Relaxed point defects in MoN2 (P-6m2)

Each is one defect in a periodic cell, named by the atoms that it adds and removes. Nearby atoms may have rearranged, and its site needn't be the most stable one. Unless it was free, the lattice is the bulk crystal's, which may come from another functional.

One interstitial N atom (Mo24N49, charge +2, atomic moments summing to 0.9 μB), relaxed in HSE06:
73
Lattice="5.8117 0 -7.7522 -2.9058 5.0331 -7.7522 2.9058 5.0331 7.7522" pbc="T T T"
Mo 2.891 4.961 -11.522
N 1.423 4.165 -10.356
N 4.367 4.181 -10.386
N 2.914 6.71 -10.315
N 1.418 4.202 -8.966
N 4.345 4.219 -9.004
N 2.906 6.721 -8.947
Mo 4.297 2.57 -7.859
Mo 1.427 2.53 -7.751
Mo -0.016 5.056 -7.741
Mo 2.891 5.052 -7.737
Mo 4.357 7.544 -7.734
N 5.849 1.833 -6.889
N 2.854 1.695 -6.52
N -1.472 4.21 -6.512
N 1.433 4.214 -6.511
N 4.349 4.184 -6.52
N 0.001 6.745 -6.514
N 2.9 6.715 -6.5
N 5.809 6.708 -6.508
N 4.329 9.19 -6.505
N 5.3 1.365 -5.853
N 2.866 1.698 -5.127
N -1.476 4.201 -5.108
N 1.443 4.216 -5.119
N 4.358 4.181 -5.115
N 0.006 6.734 -5.115
N 2.898 6.713 -5.113
N 5.805 6.704 -5.118
N 4.338 9.191 -5.104
N 5.907 1.628 -4.764
Mo 2.907 0.009 -3.878
Mo 1.447 2.534 -3.895
Mo 2.907 5.047 -3.881
Mo 5.814 5.029 -3.883
Mo -0.006 5.052 -3.883
Mo 4.344 7.532 -3.876
Mo 1.464 7.555 -3.871
Mo 4.337 2.529 -3.817
Mo -1.383 7.584 -3.818
N 0.006 1.69 -2.686
N 1.455 4.223 -2.659
N 5.797 6.699 -2.655
N 2.901 1.697 -2.637
N 4.353 4.199 -2.622
N 7.28 4.224 -2.628
N 0.021 6.718 -2.613
N 2.896 6.713 -2.633
N 1.453 9.243 -2.641
N 0.004 1.709 -1.324
N 1.475 4.247 -1.271
N 5.771 6.721 -1.268
N 2.932 1.696 -1.248
N 4.365 4.211 -1.231
N 7.268 4.198 -1.237
N 0.002 6.713 -1.222
N 2.894 6.731 -1.243
N 1.439 9.234 -1.246
Mo 1.528 2.593 -0.075
Mo 4.373 2.535 0.015
Mo 0.007 5.041 0.001
Mo 5.81 5.047 0.007
Mo 2.914 5.07 -0.002
Mo 1.451 7.558 0.002
N 1.474 4.219 1.236
N 4.357 4.214 1.243
N 2.896 6.734 1.24
N 1.467 4.2 2.631
N 4.358 4.207 2.636
N 2.901 6.727 2.624
Mo 2.914 5.049 3.862
Mo 1.451 7.546 3.857
Mo 2.891 5.033 7.711

One interstitial Mo atom (Mo25N48, charge +4, atomic moments summing to 1.9 μB), loosely relaxed in r2SCAN:
73
Lattice="5.8117 0 -7.7522 -2.9058 5.0331 -7.7522 2.9058 5.0331 7.7522" pbc="T T T"
Mo 2.904 5.031 -12.824
Mo 2.904 5.03 -10.487
N 1.215 4.054 -10.36
N 4.592 4.058 -10.363
N 2.906 6.98 -10.355
N 1.339 4.126 -8.995
N 4.471 4.13 -8.994
N 2.904 6.842 -8.99
Mo 4.345 2.508 -7.782
Mo 0 5.049 -7.779
Mo 4.377 7.538 -7.781
Mo 2.908 5.03 -7.749
N 5.814 1.809 -6.57
N -1.342 4.128 -6.565
N 4.244 9.161 -6.568
N 2.901 1.665 -6.531
N 1.462 4.194 -6.526
N 4.351 4.2 -6.527
N -0.008 6.722 -6.53
N 2.904 6.697 -6.526
N 5.826 6.71 -6.532
N 5.813 1.949 -5.206
N -1.219 4.057 -5.198
N 4.122 9.09 -5.201
N 2.906 1.676 -5.145
N 1.477 4.184 -5.145
N 4.349 4.219 -5.145
N -0.004 6.717 -5.145
N 2.887 6.687 -5.144
N 5.814 6.708 -5.146
Mo 1.467 2.509 -3.904
Mo 4.341 2.568 -3.904
Mo 0.059 5.023 -3.903
Mo 2.907 5.03 -3.901
Mo 5.816 5.042 -3.905
Mo 1.45 7.542 -3.903
Mo 4.328 7.504 -3.905
N 0.019 1.657 -2.664
N 2.913 1.684 -2.662
N 1.478 4.187 -2.658
N 4.349 4.22 -2.658
N 7.275 4.219 -2.665
N 0.004 6.712 -2.664
N 2.888 6.688 -2.659
N 5.807 6.709 -2.663
N 1.426 9.218 -2.663
N 0.001 1.668 -1.282
N 2.914 1.688 -1.278
N 1.463 4.195 -1.273
N 4.348 4.202 -1.273
N 7.275 4.2 -1.281
N 0.006 6.697 -1.277
N 2.904 6.696 -1.276
N 5.797 6.709 -1.278
N 1.441 9.227 -1.283
Mo 1.471 2.53 -0.048
Mo 4.349 2.533 -0.006
Mo 0.024 5.035 -0.012
Mo 2.907 5.032 -0.028
Mo 5.796 5.034 -0.048
Mo 1.467 7.527 -0.047
Mo 4.355 7.529 -0.009
N 1.462 4.201 1.217
N 4.346 4.199 1.217
N 2.91 6.698 1.219
N 1.461 4.219 2.602
N 4.331 4.188 2.602
N 2.924 6.69 2.602
Mo 1.476 2.565 3.847
Mo 2.909 5.035 3.845
Mo 5.757 5.022 3.846
Mo 1.49 7.502 3.848
Mo 2.911 5.033 7.693

One interstitial Mo atom (Mo25N48, charge +2), loosely relaxed in r2SCAN:
73
Lattice="5.8117 0 -7.7522 -2.9058 5.0331 -7.7522 2.9058 5.0331 7.7522" pbc="T T T"
Mo 2.904 5.027 -12.722
Mo 2.908 5.029 -10.589
N 4.59 4.065 -10.351
N 1.225 4.061 -10.349
N 2.903 6.968 -10.347
N 1.328 4.119 -8.98
N 4.486 4.126 -8.981
N 2.902 6.851 -8.978
Mo 4.355 2.513 -7.782
Mo 0.002 5.038 -7.779
Mo 2.908 5.031 -7.777
Mo 4.368 7.544 -7.78
N 5.815 1.82 -6.584
N -1.331 4.12 -6.58
N 4.23 9.159 -6.583
N 2.899 1.666 -6.536
N 1.463 4.191 -6.536
N 4.354 4.202 -6.536
N -0.008 6.721 -6.535
N 2.899 6.698 -6.535
N 5.825 6.711 -6.535
N 5.816 1.935 -5.216
N -1.224 4.063 -5.21
N 1.482 4.187 -5.152
N 4.35 4.218 -5.151
N 4.126 9.099 -5.213
N 2.898 1.676 -5.145
N 0.004 6.717 -5.144
N 2.887 6.684 -5.15
N 5.815 6.703 -5.144
Mo 1.465 2.511 -3.905
Mo 4.342 2.567 -3.906
Mo 0.064 5.023 -3.904
Mo 2.91 5.03 -3.907
Mo 5.815 5.042 -3.905
Mo 1.45 7.545 -3.903
Mo 4.326 7.502 -3.906
N 0.019 1.654 -2.659
N 2.903 1.683 -2.664
N 1.484 4.191 -2.662
N 4.346 4.218 -2.662
N 7.274 4.22 -2.658
N 0.009 6.711 -2.664
N 2.89 6.684 -2.662
N 5.807 6.703 -2.665
N 1.423 9.222 -2.655
N 0.006 1.669 -1.274
N 2.912 1.687 -1.273
N 1.466 4.198 -1.274
N 4.346 4.204 -1.275
N 7.271 4.204 -1.272
N 0.006 6.699 -1.273
N 2.902 6.695 -1.276
N 5.797 6.711 -1.273
N 1.441 9.224 -1.271
Mo 1.471 2.537 -0.047
Mo 4.348 2.536 -0.009
Mo 0.029 5.034 -0.011
Mo 2.908 5.032 -0.028
Mo 5.789 5.034 -0.048
Mo 1.468 7.526 -0.044
Mo 4.35 7.526 -0.011
N 1.463 4.203 1.22
N 4.342 4.199 1.217
N 2.91 6.696 1.22
N 1.464 4.218 2.607
N 4.325 4.193 2.604
N 2.921 6.685 2.606
Mo 1.476 2.566 3.849
Mo 5.753 5.023 3.848
Mo 1.493 7.502 3.849
Mo 2.908 5.032 3.851
Mo 2.91 5.034 7.722

One interstitial Mo atom (Mo25N48), loosely relaxed in r2SCAN:
73
Lattice="5.8117 0 -7.7522 -2.9058 5.0331 -7.7522 2.9058 5.0331 7.7522" pbc="T T T"
Mo 2.903 5.014 -12.715
Mo 2.914 5.038 -10.605
N 1.224 4.074 -10.342
N 4.59 4.073 -10.348
N 2.897 6.973 -10.33
N 1.359 4.129 -8.971
N 4.468 4.141 -8.971
N 2.901 6.839 -8.961
Mo 4.362 2.511 -7.785
Mo 0.01 5.036 -7.786
Mo 2.913 5.023 -7.755
Mo 4.369 7.546 -7.781
N 5.82 1.796 -6.588
N -1.343 4.128 -6.599
N 4.243 9.167 -6.594
N 2.894 1.669 -6.541
N 1.457 4.185 -6.533
N 4.355 4.197 -6.529
N -0.007 6.717 -6.538
N 2.899 6.706 -6.528
N 5.825 6.708 -6.534
N 2.895 1.681 -5.153
N 5.811 1.927 -5.214
N -1.226 4.056 -5.223
N 4.124 9.089 -5.229
N 1.48 4.186 -5.147
N 4.346 4.211 -5.143
N 0.002 6.712 -5.143
N 2.895 6.687 -5.142
N 5.814 6.698 -5.147
Mo 1.474 2.512 -3.905
Mo 4.337 2.554 -3.903
Mo 0.068 5.024 -3.905
Mo 2.907 5.03 -3.904
Mo 5.82 5.037 -3.904
Mo 1.452 7.54 -3.904
Mo 4.34 7.506 -3.904
N 0.016 1.658 -2.667
N 2.902 1.691 -2.657
N 1.483 4.191 -2.659
N 4.342 4.214 -2.662
N 7.271 4.228 -2.656
N 0.007 6.71 -2.664
N 2.895 6.687 -2.664
N 5.808 6.698 -2.661
N 1.423 9.222 -2.664
N 0.009 1.673 -1.283
N 2.916 1.691 -1.269
N 1.464 4.194 -1.272
N 4.344 4.203 -1.275
N 7.26 4.206 -1.275
N 0.005 6.697 -1.272
N 2.901 6.695 -1.282
N 5.798 6.706 -1.274
N 1.444 9.222 -1.281
Mo 1.472 2.534 -0.047
Mo 4.35 2.54 -0.002
Mo 0.031 5.033 -0.008
Mo 2.906 5.032 -0.028
Mo 5.787 5.029 -0.044
Mo 1.47 7.526 -0.049
Mo 4.349 7.528 -0.012
N 1.459 4.202 1.216
N 4.336 4.201 1.223
N 2.904 6.697 1.222
N 1.462 4.221 2.603
N 4.32 4.191 2.604
N 2.917 6.684 2.609
Mo 2.903 5.03 3.849
Mo 5.753 5.04 3.846
Mo 1.482 7.503 3.847
Mo 1.486 2.577 3.853
Mo 2.914 5.041 7.7

One interstitial Mo atom (Mo25N48, charge +6), loosely relaxed in r2SCAN:
73
Lattice="5.8117 0 -7.7522 -2.9058 5.0331 -7.7522 2.9058 5.0331 7.7522" pbc="T T T"
Mo 2.902 5.028 -13.007
N 1.22 4.053 -10.375
N 4.583 4.058 -10.377
N 2.912 6.969 -10.377
Mo 2.9 5.024 -10.309
N 1.35 4.138 -9.016
N 4.453 4.134 -9.013
N 2.908 6.823 -9.017
Mo 4.328 2.495 -7.779
Mo 0.002 5.073 -7.778
Mo 4.395 7.526 -7.784
Mo 2.908 5.03 -7.693
N 2.892 1.665 -6.525
N 5.811 1.791 -6.543
N -1.35 4.141 -6.545
N 1.462 4.204 -6.51
N 4.341 4.197 -6.51
N -0.002 6.732 -6.526
N 2.911 6.693 -6.512
N 5.829 6.706 -6.53
N 4.263 9.166 -6.548
N 5.811 1.937 -5.184
N -1.226 4.06 -5.183
N 4.13 9.084 -5.186
N 2.894 1.682 -5.144
N 1.464 4.191 -5.132
N 4.346 4.209 -5.132
N 0.007 6.725 -5.147
N 2.894 6.689 -5.135
N 5.814 6.694 -5.148
Mo 1.455 2.516 -3.903
Mo 4.332 2.554 -3.899
Mo 0.044 5.037 -3.9
Mo 2.906 5.031 -3.889
Mo 5.817 5.031 -3.906
Mo 1.459 7.548 -3.904
Mo 4.34 7.499 -3.902
N 0.009 1.661 -2.673
N 2.901 1.691 -2.66
N 1.464 4.192 -2.653
N 4.35 4.211 -2.654
N 7.278 4.209 -2.678
N 0.015 6.719 -2.664
N 2.894 6.693 -2.653
N 5.807 6.695 -2.662
N 1.438 9.225 -2.676
N -0.005 1.664 -1.295
N 2.91 1.698 -1.28
N 1.457 4.198 -1.27
N 4.352 4.2 -1.271
N 7.285 4.197 -1.298
N 0.014 6.699 -1.282
N 2.906 6.7 -1.273
N 5.794 6.704 -1.282
N 1.443 9.236 -1.301
Mo 1.468 2.527 -0.048
Mo 4.351 2.53 -0.007
Mo 0.017 5.04 -0.01
Mo 2.907 5.033 -0.028
Mo 5.804 5.038 -0.049
Mo 1.465 7.533 -0.048
Mo 4.357 7.533 -0.006
N 1.459 4.198 1.214
N 4.352 4.202 1.214
N 2.909 6.701 1.217
N 1.46 4.21 2.597
N 4.344 4.192 2.597
N 2.916 6.695 2.598
Mo 1.488 2.555 3.844
Mo 2.91 5.035 3.832
Mo 5.772 5.035 3.843
Mo 1.475 7.502 3.845
Mo 2.914 5.03 7.637

One interstitial Mo atom (Mo25N48, charge +1, atomic moments summing to 0.9 μB), loosely relaxed in r2SCAN:
73
Lattice="5.8117 0 -7.7522 -2.9058 5.0331 -7.7522 2.9058 5.0331 7.7522" pbc="T T T"
Mo 2.904 5.02 -12.717
Mo 2.91 5.032 -10.6
N 1.226 4.068 -10.342
N 4.59 4.07 -10.345
N 2.901 6.968 -10.337
N 1.346 4.125 -8.972
N 4.475 4.134 -8.971
N 2.9 6.84 -8.967
Mo 4.358 2.512 -7.782
Mo 0.004 5.037 -7.781
Mo 2.91 5.03 -7.759
Mo 4.366 7.546 -7.78
N 5.818 1.804 -6.589
N -1.341 4.126 -6.592
N 4.24 9.166 -6.59
N 2.898 1.666 -6.537
N 1.46 4.187 -6.533
N 4.358 4.198 -6.531
N -0.008 6.718 -6.537
N 2.899 6.705 -6.53
N 5.824 6.709 -6.535
N 5.813 1.928 -5.217
N -1.226 4.06 -5.219
N 4.127 9.095 -5.222
N 2.896 1.678 -5.147
N 1.481 4.186 -5.148
N 4.349 4.215 -5.146
N 0.004 6.714 -5.144
N 2.89 6.688 -5.144
N 5.815 6.7 -5.145
Mo 1.467 2.512 -3.905
Mo 4.339 2.565 -3.904
Mo 0.065 5.026 -3.904
Mo 2.909 5.031 -3.905
Mo 5.816 5.041 -3.904
Mo 1.447 7.543 -3.904
Mo 4.333 7.506 -3.905
N 0.016 1.656 -2.663
N 2.902 1.686 -2.663
N 1.484 4.191 -2.66
N 4.345 4.218 -2.662
N 7.273 4.221 -2.661
N 0.008 6.711 -2.663
N 2.893 6.687 -2.664
N 5.808 6.701 -2.663
N 1.425 9.221 -2.662
N 0.007 1.673 -1.278
N 2.914 1.687 -1.273
N 1.466 4.196 -1.273
N 4.345 4.204 -1.275
N 7.264 4.202 -1.276
N 0.005 6.698 -1.271
N 2.902 6.695 -1.278
N 5.799 6.709 -1.273
N 1.445 9.222 -1.278
Mo 1.471 2.536 -0.048
Mo 4.348 2.538 -0.006
Mo 0.029 5.033 -0.009
Mo 2.907 5.033 -0.028
Mo 5.788 5.033 -0.047
Mo 1.47 7.528 -0.047
Mo 4.35 7.527 -0.01
N 1.462 4.202 1.218
N 4.34 4.199 1.219
N 2.907 6.696 1.22
N 1.464 4.218 2.605
N 4.324 4.191 2.604
N 2.919 6.685 2.607
Mo 1.48 2.569 3.85
Mo 2.907 5.032 3.849
Mo 5.754 5.029 3.847
Mo 1.488 7.504 3.848
Mo 2.912 5.037 7.702

One interstitial Mo atom (Mo25N48, charge +3, atomic moments summing to 0.9 μB), relaxed in r2SCAN:
73
Lattice="5.8117 0 -7.7522 -2.9058 5.0331 -7.7522 2.9058 5.0331 7.7522" pbc="T T T"
Mo 2.903 5.02 -12.757
Mo 2.905 5.018 -10.558
N 2.906 6.965 -10.361
N 1.207 4.07 -10.344
N 4.605 4.075 -10.348
N 1.326 4.112 -8.976
N 4.483 4.118 -8.978
N 2.899 6.834 -8.995
Mo 4.353 2.503 -7.776
Mo -0.001 5.041 -7.778
Mo 2.907 5.023 -7.768
Mo 4.368 7.533 -7.787
N 5.815 1.803 -6.565
N -1.332 4.115 -6.58
N 4.231 9.147 -6.587
N 2.9 1.661 -6.533
N 1.462 4.188 -6.532
N 4.354 4.199 -6.533
N -0.005 6.719 -6.532
N 2.901 6.692 -6.536
N 5.824 6.712 -6.532
N 5.817 1.934 -5.2
N -1.209 4.075 -5.211
N 2.887 6.689 -5.153
N 4.11 9.106 -5.219
N 2.899 1.679 -5.145
N 1.484 4.189 -5.149
N 4.352 4.221 -5.15
N 0.004 6.72 -5.145
N 5.815 6.721 -5.146
Mo 1.465 2.512 -3.903
Mo 4.34 2.571 -3.905
Mo 0.071 5.03 -3.903
Mo 2.912 5.036 -3.905
Mo 5.816 5.049 -3.905
Mo 1.451 7.546 -3.905
Mo 4.32 7.516 -3.906
N 0.019 1.661 -2.655
N 2.906 1.686 -2.662
N 1.486 4.192 -2.658
N 4.35 4.222 -2.661
N 7.273 4.223 -2.662
N 0.01 6.715 -2.663
N 2.889 6.691 -2.66
N 5.809 6.723 -2.663
N 1.419 9.223 -2.659
N 0.004 1.664 -1.272
N 2.91 1.684 -1.276
N 1.466 4.192 -1.271
N 4.347 4.202 -1.275
N 7.271 4.2 -1.277
N 0.007 6.694 -1.275
N 2.903 6.693 -1.277
N 5.799 6.712 -1.278
N 1.44 9.222 -1.276
Mo 5.791 5.031 -0.051
Mo 1.471 2.527 -0.042
Mo 4.348 2.529 -0.013
Mo 0.029 5.033 -0.01
Mo 2.907 5.03 -0.028
Mo 1.469 7.522 -0.046
Mo 4.35 7.522 -0.008
N 1.462 4.201 1.219
N 4.344 4.194 1.214
N 2.908 6.694 1.22
N 1.462 4.222 2.605
N 4.324 4.193 2.601
N 2.922 6.693 2.603
Mo 1.48 2.569 3.849
Mo 2.905 5.041 3.849
Mo 5.747 5.028 3.847
Mo 1.499 7.515 3.85
Mo 2.909 5.027 7.711

One interstitial Mo atom (Mo25N48, charge +5, atomic moments summing to 0.9 μB), loosely relaxed in r2SCAN:
73
Lattice="5.8117 0 -7.7522 -2.9058 5.0331 -7.7522 2.9058 5.0331 7.7522" pbc="T T T"
Mo 2.903 5.042 -12.909
N 1.211 4.066 -10.359
N 4.599 4.07 -10.369
Mo 2.907 5.038 -10.392
N 2.914 6.984 -10.383
N 1.342 4.119 -8.996
N 4.457 4.12 -9.004
N 2.9 6.818 -9.023
Mo 4.338 2.492 -7.776
Mo 0 5.054 -7.778
Mo 4.384 7.523 -7.788
Mo 2.904 5.023 -7.722
N -1.347 4.123 -6.56
N 4.251 9.147 -6.57
N 2.896 1.659 -6.526
N 5.81 1.784 -6.534
N 1.461 4.192 -6.517
N 4.344 4.193 -6.518
N -0.004 6.723 -6.527
N 2.908 6.691 -6.522
N 5.824 6.703 -6.533
N 5.816 1.955 -5.176
N -1.213 4.074 -5.195
N 4.118 9.1 -5.205
N 2.899 1.682 -5.143
N 1.475 4.188 -5.137
N 4.345 4.218 -5.138
N 0.005 6.726 -5.145
N 2.896 6.694 -5.142
N 5.814 6.709 -5.149
Mo 1.457 2.511 -3.902
Mo 4.333 2.566 -3.901
Mo 0.062 5.034 -3.902
Mo 2.91 5.04 -3.895
Mo 5.814 5.042 -3.906
Mo 1.457 7.545 -3.905
Mo 4.34 7.518 -3.905
N 0.01 1.664 -2.665
N 2.904 1.691 -2.661
N 1.476 4.19 -2.655
N 4.348 4.219 -2.656
N 7.278 4.222 -2.672
N 0.013 6.718 -2.666
N 2.896 6.697 -2.657
N 5.809 6.712 -2.661
N 1.431 9.224 -2.672
N -0.005 1.661 -1.286
N 2.906 1.688 -1.28
N 1.46 4.191 -1.269
N 4.348 4.199 -1.273
N 7.278 4.195 -1.29
N 0.01 6.691 -1.282
N 2.906 6.696 -1.275
N 5.797 6.703 -1.279
N 1.443 9.226 -1.292
Mo 5.798 5.03 -0.05
Mo 1.464 2.52 -0.043
Mo 4.348 2.52 -0.011
Mo 0.017 5.03 -0.012
Mo 2.909 5.03 -0.028
Mo 1.463 7.526 -0.049
Mo 4.354 7.523 -0.006
N 1.46 4.199 1.215
N 4.35 4.194 1.214
N 2.906 6.696 1.219
N 1.463 4.222 2.599
N 4.337 4.191 2.6
N 2.915 6.698 2.599
Mo 1.493 2.572 3.846
Mo 2.911 5.042 3.839
Mo 5.766 5.033 3.844
Mo 1.48 7.518 3.846
Mo 2.911 5.022 7.667

One interstitial Mo atom (Mo25N48, charge +2), loosely relaxed in HSE06:
73
Lattice="5.8117 0 -7.7522 -2.9058 5.0331 -7.7522 2.9058 5.0331 7.7522" pbc="T T T"
Mo 2.905 5.028 -12.712
Mo 2.907 5.028 -10.6
N 4.584 4.068 -10.352
N 1.231 4.063 -10.349
N 2.903 6.962 -10.349
N 1.328 4.118 -8.978
N 4.485 4.125 -8.979
N 2.902 6.85 -8.977
Mo 4.356 2.513 -7.78
Mo 0.002 5.036 -7.779
Mo 2.908 5.032 -7.776
Mo 4.366 7.544 -7.78
N 5.815 1.819 -6.586
N -1.332 4.121 -6.582
N 4.231 9.158 -6.584
N 2.898 1.666 -6.538
N 1.462 4.191 -6.539
N 4.354 4.202 -6.539
N -0.007 6.721 -6.538
N 2.898 6.699 -6.539
N 5.825 6.71 -6.538
N 5.817 1.929 -5.215
N -1.23 4.066 -5.209
N 4.133 9.101 -5.211
N 2.894 1.677 -5.142
N 1.481 4.188 -5.15
N 4.35 4.216 -5.149
N 0.007 6.718 -5.141
N 2.887 6.686 -5.148
N 5.815 6.701 -5.142
Mo 1.463 2.513 -3.904
Mo 4.342 2.566 -3.907
Mo 0.064 5.023 -3.905
Mo 2.911 5.031 -3.908
Mo 5.814 5.042 -3.905
Mo 1.451 7.547 -3.902
Mo 4.325 7.499 -3.906
N 0.018 1.655 -2.661
N 2.901 1.684 -2.667
N 1.483 4.194 -2.664
N 4.346 4.216 -2.665
N 7.274 4.218 -2.661
N 0.011 6.712 -2.667
N 2.891 6.684 -2.665
N 5.807 6.701 -2.667
N 1.424 9.224 -2.657
N 0.006 1.67 -1.271
N 2.911 1.687 -1.271
N 1.467 4.198 -1.272
N 4.346 4.204 -1.273
N 7.269 4.203 -1.269
N 0.007 6.699 -1.27
N 2.901 6.694 -1.273
N 5.797 6.71 -1.27
N 1.442 9.225 -1.268
Mo 1.472 2.539 -0.046
Mo 4.347 2.537 -0.009
Mo 0.028 5.034 -0.013
Mo 2.909 5.031 -0.028
Mo 5.789 5.034 -0.047
Mo 1.47 7.527 -0.045
Mo 4.348 7.525 -0.01
N 1.462 4.204 1.217
N 4.343 4.199 1.215
N 2.91 6.695 1.217
N 1.464 4.217 2.609
N 4.327 4.194 2.607
N 2.92 6.686 2.609
Mo 1.478 2.568 3.849
Mo 5.755 5.023 3.849
Mo 1.494 7.502 3.849
Mo 2.908 5.031 3.851
Mo 2.908 5.034 7.719

One interstitial Mo atom (Mo25N48, charge +1, atomic moments summing to 1 μB), loosely relaxed in HSE06:
73
Lattice="5.8117 0 -7.7522 -2.9058 5.0331 -7.7522 2.9058 5.0331 7.7522" pbc="T T T"
Mo 2.902 5.02 -12.702
Mo 2.911 5.03 -10.615
N 1.234 4.069 -10.345
N 4.584 4.075 -10.344
N 2.902 6.959 -10.338
N 1.344 4.124 -8.971
N 4.476 4.131 -8.968
N 2.899 6.84 -8.966
Mo 4.36 2.512 -7.779
Mo 0.004 5.035 -7.78
Mo 2.909 5.031 -7.756
Mo 4.363 7.545 -7.779
N 5.818 1.804 -6.592
N -1.343 4.126 -6.594
N 4.238 9.163 -6.593
N 2.898 1.666 -6.54
N 1.46 4.187 -6.536
N 4.359 4.198 -6.534
N -0.009 6.719 -6.539
N 2.898 6.706 -6.532
N 5.825 6.709 -6.538
N 5.814 1.92 -5.217
N -1.234 4.065 -5.218
N 4.132 9.1 -5.221
N 2.893 1.679 -5.144
N 1.48 4.188 -5.146
N 4.349 4.214 -5.144
N 0.007 6.717 -5.142
N 2.89 6.689 -5.142
N 5.816 6.697 -5.142
Mo 1.464 2.514 -3.904
Mo 4.338 2.566 -3.906
Mo 0.067 5.029 -3.904
Mo 2.91 5.032 -3.905
Mo 5.814 5.039 -3.905
Mo 1.447 7.545 -3.902
Mo 4.333 7.501 -3.906
N 0.014 1.657 -2.666
N 2.9 1.687 -2.666
N 1.483 4.194 -2.662
N 4.344 4.216 -2.664
N 7.273 4.218 -2.663
N 0.011 6.713 -2.665
N 2.894 6.687 -2.666
N 5.809 6.698 -2.666
N 1.428 9.223 -2.664
N 0.007 1.674 -1.276
N 2.912 1.687 -1.27
N 1.467 4.197 -1.27
N 4.345 4.204 -1.272
N 7.263 4.2 -1.273
N 0.005 6.699 -1.268
N 2.902 6.695 -1.275
N 5.799 6.709 -1.27
N 1.447 9.223 -1.275
Mo 1.471 2.538 -0.048
Mo 4.347 2.538 -0.006
Mo 0.029 5.032 -0.01
Mo 2.909 5.033 -0.027
Mo 5.788 5.032 -0.048
Mo 1.471 7.529 -0.048
Mo 4.348 7.526 -0.01
N 1.463 4.204 1.216
N 4.341 4.198 1.216
N 2.907 6.696 1.218
N 1.464 4.216 2.608
N 4.328 4.192 2.607
N 2.916 6.686 2.61
Mo 1.482 2.569 3.849
Mo 2.908 5.031 3.848
Mo 5.754 5.031 3.847
Mo 1.488 7.504 3.848
Mo 2.912 5.036 7.7

One interstitial Mo atom (Mo25N48), loosely relaxed in HSE06:
73
Lattice="5.8117 0 -7.7522 -2.9058 5.0331 -7.7522 2.9058 5.0331 7.7522" pbc="T T T"
Mo 2.899 5.007 -12.695
Mo 2.921 5.037 -10.625
N 1.241 4.081 -10.338
N 4.583 4.08 -10.33
N 2.899 6.954 -10.322
N 1.365 4.132 -8.962
N 4.466 4.139 -8.951
N 2.897 6.829 -8.949
Mo 4.362 2.509 -7.78
Mo 0.008 5.033 -7.786
Mo 4.361 7.546 -7.777
Mo 2.908 5.032 -7.738
N 5.821 1.787 -6.603
N -1.353 4.134 -6.609
N 4.246 9.172 -6.608
N 2.898 1.668 -6.54
N 1.457 4.182 -6.532
N 4.362 4.193 -6.527
N -0.011 6.714 -6.54
N 2.899 6.714 -6.524
N 5.823 6.707 -6.539
N 5.81 1.907 -5.224
N -1.239 4.064 -5.231
N 4.132 9.1 -5.237
N 2.894 1.682 -5.145
N 1.479 4.186 -5.143
N 4.348 4.211 -5.138
N 0.004 6.714 -5.142
N 2.893 6.694 -5.134
N 5.816 6.695 -5.144
Mo 1.462 2.514 -3.906
Mo 4.336 2.564 -3.902
Mo 0.069 5.033 -3.903
Mo 2.907 5.033 -3.904
Mo 5.814 5.039 -3.904
Mo 1.442 7.543 -3.905
Mo 4.342 7.509 -3.905
N 0.011 1.659 -2.673
N 2.899 1.69 -2.667
N 1.484 4.193 -2.66
N 4.343 4.216 -2.664
N 7.272 4.217 -2.666
N 0.011 6.714 -2.663
N 2.897 6.691 -2.668
N 5.812 6.697 -2.664
N 1.432 9.222 -2.672
N 0.008 1.677 -1.283
N 2.913 1.688 -1.271
N 1.467 4.197 -1.27
N 4.345 4.203 -1.272
N 7.258 4.198 -1.278
N 0.005 6.698 -1.266
N 2.904 6.697 -1.278
N 5.801 6.707 -1.27
N 1.453 9.221 -1.283
Mo 1.47 2.538 -0.05
Mo 1.47 7.532 -0.05
Mo 4.345 2.537 -0.003
Mo 0.029 5.029 -0.003
Mo 2.907 5.033 -0.028
Mo 5.786 5.033 -0.048
Mo 4.348 7.527 -0.01
N 1.464 4.201 1.217
N 4.339 4.199 1.216
N 2.904 6.697 1.218
N 1.464 4.213 2.608
N 4.327 4.191 2.605
N 2.912 6.686 2.61
Mo 2.907 5.029 3.847
Mo 5.755 5.038 3.844
Mo 1.481 7.506 3.847
Mo 1.481 2.565 3.852
Mo 2.917 5.038 7.683
